Relaxed structures: Fm-3m KCl(100) on Pm-3m SrTiO3(100)

4 cells of KCl(100) on 5 of SrTiO3(100), with [01-1] along [012]; the film is strained by −1.1% and −1.1% in the plane and +0.5% along its normal. The learned potential PET-MAD placed the film on the substrate, for up to three pairs of terminations. DFT then relaxed up to 6 Å on each side of the interface, with the rest of the substrate held and the rest of the film rigid, and the same atoms of each slab alone.

The interface (24 Cl, 24 K, 75 O, 25 Sr and 25 Ti atoms), relaxed in r2SCAN+rVV10:
173
Lattice="3.902 7.804 0 -7.804 3.902 0 0 0 50.4" pbc="T T F"
O -1.954 1.948 7.184
O -5.856 5.85 7.184
O -1.954 5.85 7.184
O 1.948 5.85 7.184
O -1.954 9.752 7.184
Sr -7.8 3.904 7.392
Sr -3.898 3.904 7.392
Sr 0.004 3.904 7.392
Sr -3.898 7.806 7.392
Sr 0.004 7.806 7.392
O -0.001 1.949 9.129
Ti -1.95 1.952 9.084
O -5.854 3.9 9.129
O -1.952 3.9 9.129
O 1.95 3.9 9.129
Ti -5.852 5.854 9.084
O -3.903 5.851 9.129
Ti -1.95 5.854 9.084
O -0.001 5.851 9.129
Ti 1.952 5.854 9.084
O -1.952 7.802 9.129
O 1.95 7.802 9.129
O -3.903 9.753 9.129
Ti -1.95 9.756 9.084
O -0.001 9.753 9.129
O -1.952 1.949 11.095
Sr -7.802 3.903 11.137
Sr -3.9 3.903 11.137
Sr 0.002 3.903 11.137
O -5.854 5.851 11.095
O -1.952 5.851 11.095
O 1.95 5.851 11.095
Sr -3.9 7.805 11.137
Sr 0.002 7.805 11.137
O -1.952 9.753 11.095
O -3.902 1.951 13.03
Ti -1.951 1.951 13.03
O 0 1.951 13.03
O -5.853 3.902 13.03
O -1.951 3.902 13.03
O 1.951 3.902 13.03
Ti -5.853 5.853 13.03
O -3.902 5.853 13.03
Ti -1.951 5.853 13.03
O 0 5.853 13.03
Ti 1.951 5.853 13.03
O -1.951 7.804 13.03
O 1.951 7.804 13.03
O -3.902 9.755 13.03
Ti -1.951 9.755 13.03
Sr 0 0 14.981
O -1.951 1.951 14.981
Sr -3.902 3.902 14.981
Sr 0 3.902 14.981
O -5.853 5.853 14.981
O -1.951 5.853 14.981
O 1.951 5.853 14.981
Sr -3.902 7.804 14.981
Sr 0 7.804 14.981
O -1.951 9.755 14.981
O -3.902 1.951 16.932
Ti -1.951 1.951 16.932
O 0 1.951 16.932
O -5.853 3.902 16.932
O -1.951 3.902 16.932
O 1.951 3.902 16.932
Ti -5.853 5.853 16.932
O -3.902 5.853 16.932
Ti -1.951 5.853 16.932
O 0 5.853 16.932
Ti 1.951 5.853 16.932
O -1.951 7.804 16.932
O 1.951 7.804 16.932
O -3.902 9.755 16.932
Ti -1.951 9.755 16.932
Sr 0 0 18.883
O -1.951 1.951 18.883
Sr -3.902 3.902 18.883
Sr 0 3.902 18.883
O -5.853 5.853 18.883
O -1.951 5.853 18.883
O 1.951 5.853 18.883
Sr -3.902 7.804 18.883
Sr 0 7.804 18.883
O -1.951 9.755 18.883
O -3.889 1.945 20.825
Ti -1.975 1.97 20.842
O -1.926 3.889 20.828
O -3.893 5.834 20.756
Ti -5.871 5.876 20.788
Ti -1.988 5.886 20.79
Ti 1.92 5.863 20.836
O -5.846 7.802 20.786
O -1.936 7.79 20.807
O -3.883 9.743 20.82
Ti -1.981 9.779 20.804
O 0.014 1.933 20.851
O -5.837 3.892 20.851
O 0.011 5.847 20.869
O 1.962 7.795 20.851
O -5.752 5.939 22.733
O -1.974 1.954 22.836
Sr -3.894 3.899 22.841
Sr -0.039 3.892 22.85
O -2.055 5.827 22.751
O 2.035 5.802 22.806
O -1.925 9.683 22.777
Sr 3.815 7.808 22.9
Sr -3.936 7.873 22.887
Sr 0.018 7.857 22.879
O -5.811 3.887 24.516
O -0.013 5.814 24.503
Ti -5.873 5.88 24.539
O 0.076 1.902 24.616
Ti -2.028 5.946 24.563
Ti -1.998 9.836 24.605
Ti 1.803 5.868 24.695
O -1.872 7.771 24.691
Ti -1.979 2.041 24.768
O -1.903 3.884 24.8
O -3.866 5.81 24.752
O 1.961 7.706 24.757
O -5.823 7.75 24.775
O -3.811 9.746 24.808
O 0.058 9.724 24.828
Cl -1.416 1.84 27.367
Cl 0.92 5.708 27.423
K -0.326 8.485 27.363
K -4.093 10.655 27.491
K -2.364 4.677 27.609
Cl -5.194 3.712 27.683
K -6.098 6.743 27.652
Cl -3.188 7.613 27.775
K -1.284 1.782 30.666
K -5.155 3.72 30.717
Cl -2.204 4.706 30.698
K 0.714 5.71 30.653
Cl -6.17 6.668 30.711
K -3.202 7.661 30.748
Cl -0.264 8.603 30.654
Cl -4.193 10.599 30.685
Cl -1.257 1.791 33.818
Cl -5.159 3.742 33.818
K -2.232 4.717 33.818
Cl 0.694 5.693 33.818
K -6.134 6.668 33.818
Cl -3.208 7.644 33.818
K -0.281 8.619 33.818
K -4.183 10.57 33.818
K -1.257 1.791 36.953
K -5.159 3.742 36.953
Cl -2.232 4.717 36.953
K 0.694 5.693 36.953
Cl -6.134 6.668 36.953
K -3.208 7.644 36.953
Cl -0.281 8.619 36.953
Cl -4.183 10.57 36.953
Cl -1.252 1.797 40.085
Cl -5.154 3.748 40.085
K -2.225 4.724 40.084
Cl 0.699 5.699 40.085
K -6.127 6.675 40.084
Cl -3.203 7.65 40.085
K -0.274 8.626 40.084
K -4.176 10.577 40.084
K -1.257 1.797 43.185
K -5.159 3.748 43.185
Cl -2.233 4.724 43.211
K 0.694 5.699 43.185
Cl -6.135 6.675 43.211
K -3.208 7.65 43.185
Cl -0.282 8.626 43.211
Cl -4.184 10.577 43.211

The strained slab of Fm-3m KCl(100) alone (24 Cl and 24 K atoms), relaxed in r2SCAN+rVV10:
48
Lattice="3.902 7.804 0 -7.804 3.902 0 0 0 28.8" pbc="T T F"
Cl -1.259 1.81 6.576
Cl -5.16 3.76 6.576
K -2.23 4.733 6.598
Cl 0.696 5.71 6.58
K -6.131 6.69 6.602
Cl -3.21 7.667 6.575
K -0.282 8.638 6.605
K -4.184 10.591 6.599
K -1.257 1.798 9.701
K -5.161 3.749 9.701
Cl -2.236 4.731 9.703
K 0.695 5.706 9.702
Cl -6.139 6.681 9.706
K -3.208 7.656 9.7
Cl -0.283 8.628 9.703
Cl -4.185 10.58 9.704
Cl -1.258 1.79 12.832
Cl -5.16 3.741 12.832
K -2.234 4.717 12.832
Cl 0.693 5.692 12.832
K -6.136 6.668 12.832
Cl -3.209 7.643 12.832
K -0.283 8.619 12.832
K -4.185 10.57 12.832
K -1.258 1.79 15.967
K -5.16 3.741 15.967
Cl -2.234 4.717 15.967
K 0.693 5.692 15.967
Cl -6.136 6.668 15.967
K -3.209 7.643 15.967
Cl -0.283 8.619 15.967
Cl -4.185 10.57 15.967
Cl -1.254 1.797 19.099
Cl -5.156 3.748 19.099
K -2.227 4.724 19.098
Cl 0.697 5.699 19.099
K -6.129 6.675 19.098
Cl -3.205 7.65 19.099
K -0.276 8.626 19.098
K -4.178 10.576 19.098
K -1.259 1.796 22.2
K -5.161 3.747 22.2
Cl -2.235 4.724 22.225
K 0.692 5.698 22.2
Cl -6.137 6.675 22.225
K -3.21 7.649 22.2
Cl -0.284 8.626 22.225
Cl -4.186 10.577 22.225

The interface (24 Cl, 24 K, 75 O, 25 Sr and 25 Ti atoms), relaxed in r2SCAN+rVV10:
173
Lattice="3.902 7.804 0 -7.804 3.902 0 0 0 50.4" pbc="T T F"
O -3.856 1.979 7.149
O 0.046 1.979 7.149
O -5.815 3.936 7.143
O -1.913 3.936 7.143
O -3.856 5.881 7.149
O 0.046 5.881 7.149
O -5.815 7.838 7.143
O -1.913 7.838 7.143
O 1.989 7.838 7.143
O -3.856 9.783 7.149
Ti -2.012 1.905 7.237
Ti -5.914 5.807 7.237
Ti -2.012 5.807 7.237
Ti 1.89 5.807 7.237
Ti -2.012 9.709 7.237
Sr -3.937 3.886 8.977
Sr -0.035 3.886 8.977
Sr -3.937 7.788 8.977
Sr -0.035 7.788 8.977
Sr 3.867 7.788 8.977
O -1.932 1.957 9.077
O -5.834 5.859 9.077
O -1.932 5.859 9.077
O 1.97 5.859 9.077
O -1.932 9.761 9.077
Ti -1.994 1.948 11.045
O -3.88 1.952 11.028
O 0.022 1.952 11.028
O -5.825 3.902 11.028
O -1.923 3.902 11.028
Ti -5.896 5.85 11.045
Ti -1.994 5.85 11.045
Ti 1.908 5.85 11.045
O -3.88 5.854 11.028
O 0.022 5.854 11.028
O -5.825 7.804 11.028
O -1.923 7.804 11.028
O 1.979 7.804 11.028
O -3.88 9.755 11.028
Ti -1.994 9.752 11.045
Sr 0 0 12.967
O -1.951 1.951 12.967
Sr -3.902 3.902 12.967
Sr 0 3.902 12.967
O -5.853 5.853 12.967
O -1.951 5.853 12.967
O 1.951 5.853 12.967
Sr -3.902 7.804 12.967
Sr 0 7.804 12.967
O -1.951 9.755 12.967
O -3.902 1.951 14.918
Ti -1.951 1.951 14.918
O 0 1.951 14.918
O -5.853 3.902 14.918
O -1.951 3.902 14.918
O 1.951 3.902 14.918
Ti -5.853 5.853 14.918
O -3.902 5.853 14.918
Ti -1.951 5.853 14.918
O 0 5.853 14.918
Ti 1.951 5.853 14.918
O -1.951 7.804 14.918
O 1.951 7.804 14.918
O -3.902 9.755 14.918
Ti -1.951 9.755 14.918
Sr 0 0 16.869
O -1.951 1.951 16.869
Sr -3.902 3.902 16.869
Sr 0 3.902 16.869
O -5.853 5.853 16.869
O -1.951 5.853 16.869
O 1.951 5.853 16.869
Sr -3.902 7.804 16.869
Sr 0 7.804 16.869
O -1.951 9.755 16.869
O -3.902 1.951 18.82
Ti -1.951 1.951 18.82
O 0 1.951 18.82
O -5.853 3.902 18.82
O -1.951 3.902 18.82
O 1.951 3.902 18.82
Ti -5.853 5.853 18.82
O -3.902 5.853 18.82
Ti -1.951 5.853 18.82
O 0 5.853 18.82
Ti 1.951 5.853 18.82
O -1.951 7.804 18.82
O 1.951 7.804 18.82
O -3.902 9.755 18.82
Ti -1.951 9.755 18.82
Sr -0.001 0 20.71
Sr -3.91 3.903 20.719
Sr -0.002 3.894 20.719
Sr -3.901 7.811 20.719
Sr 0.007 7.802 20.719
O -1.944 1.953 20.759
O -5.851 5.847 20.758
O -1.95 5.853 20.788
O 1.949 5.86 20.758
O -1.957 9.753 20.757
O -3.902 1.952 22.649
O -5.852 7.803 22.649
O -0.02 1.953 22.726
O -5.851 3.923 22.72
O 1.949 7.785 22.724
O -3.882 9.753 22.718
Ti -1.983 1.948 22.763
O -1.965 3.904 22.756
O 0 5.837 22.756
Ti 1.952 5.822 22.761
Ti -5.857 5.881 22.762
O -3.899 5.868 22.757
Ti -1.952 5.851 22.775
O -1.935 7.802 22.756
Ti -1.924 9.758 22.761
Sr 3.898 7.801 24.37
Sr -0.05 3.85 24.489
Sr -3.954 3.954 24.488
Sr 0.047 7.754 24.485
Sr -3.849 7.852 24.485
O -2.051 1.893 24.663
O 2.017 5.756 24.659
O -5.91 5.948 24.661
O -1.945 5.853 24.738
O -1.86 9.819 24.657
K -1.914 5.846 27.476
K -3.845 1.946 27.558
Cl -0.839 2.973 27.604
Cl -4.78 4.775 27.603
Cl 0.959 6.915 27.609
K -5.816 7.798 27.559
Cl -2.98 8.712 27.607
K -7.754 3.888 27.814
Cl -3.858 1.942 30.705
K -0.936 2.94 30.723
K -4.81 4.873 30.722
Cl -1.908 5.842 30.72
K 0.994 6.814 30.722
Cl -5.81 7.794 30.705
K -2.878 8.745 30.722
Cl -7.76 3.892 30.793
K -3.858 1.94 33.851
Cl -0.932 2.916 33.851
K -7.76 3.891 33.851
Cl -4.834 4.867 33.851
K -1.907 5.842 33.851
Cl 1.019 6.818 33.851
K -5.809 7.793 33.851
Cl -2.883 8.769 33.851
Cl -3.858 1.94 36.986
K -0.932 2.916 36.986
Cl -7.76 3.891 36.986
K -4.834 4.867 36.986
Cl -1.907 5.842 36.986
K 1.019 6.818 36.986
Cl -5.809 7.793 36.986
K -2.883 8.769 36.986
K -3.851 1.947 40.117
Cl -0.927 2.922 40.118
K -7.753 3.898 40.117
Cl -4.829 4.873 40.118
K -1.9 5.849 40.117
Cl 1.024 6.824 40.118
K -5.802 7.8 40.117
Cl -2.878 8.775 40.118
Cl -3.859 1.947 43.244
K -0.932 2.922 43.219
Cl -7.761 3.898 43.244
K -4.834 4.873 43.219
Cl -1.908 5.849 43.244
K 1.019 6.824 43.219
Cl -5.81 7.8 43.244
K -2.883 8.775 43.219
